Relaxed crystal structures

La4CoSn8 (Pmm2), relaxed in r2SCAN:
{"group": "Pmm2", "cell": {"a": 4.482, "b": 4.558, "c": 18.035}, "sites": [["La", "1a", 0, 0, 0], ["La", "1b", 0, 0.5, 0.4996], ["La", "1c", 0.5, 0, 0.2097], ["La", "1d", 0.5, 0.5, 0.7105], ["Co", "1a", 0, 0, 0.794], ["Sn", "1a", 0, 0, 0.3579], ["Sn", "1a", 0, 0, 0.6523], ["Sn", "1b", 0, 0.5, 0.1584], ["Sn", "1b", 0, 0.5, 0.8618], ["Sn", "1c", 0.5, 0, 0.5494], ["Sn", "1c", 0.5, 0, 0.8608], ["Sn", "1d", 0.5, 0.5, 0.0537], ["Sn", "1d", 0.5, 0.5, 0.3518]]}
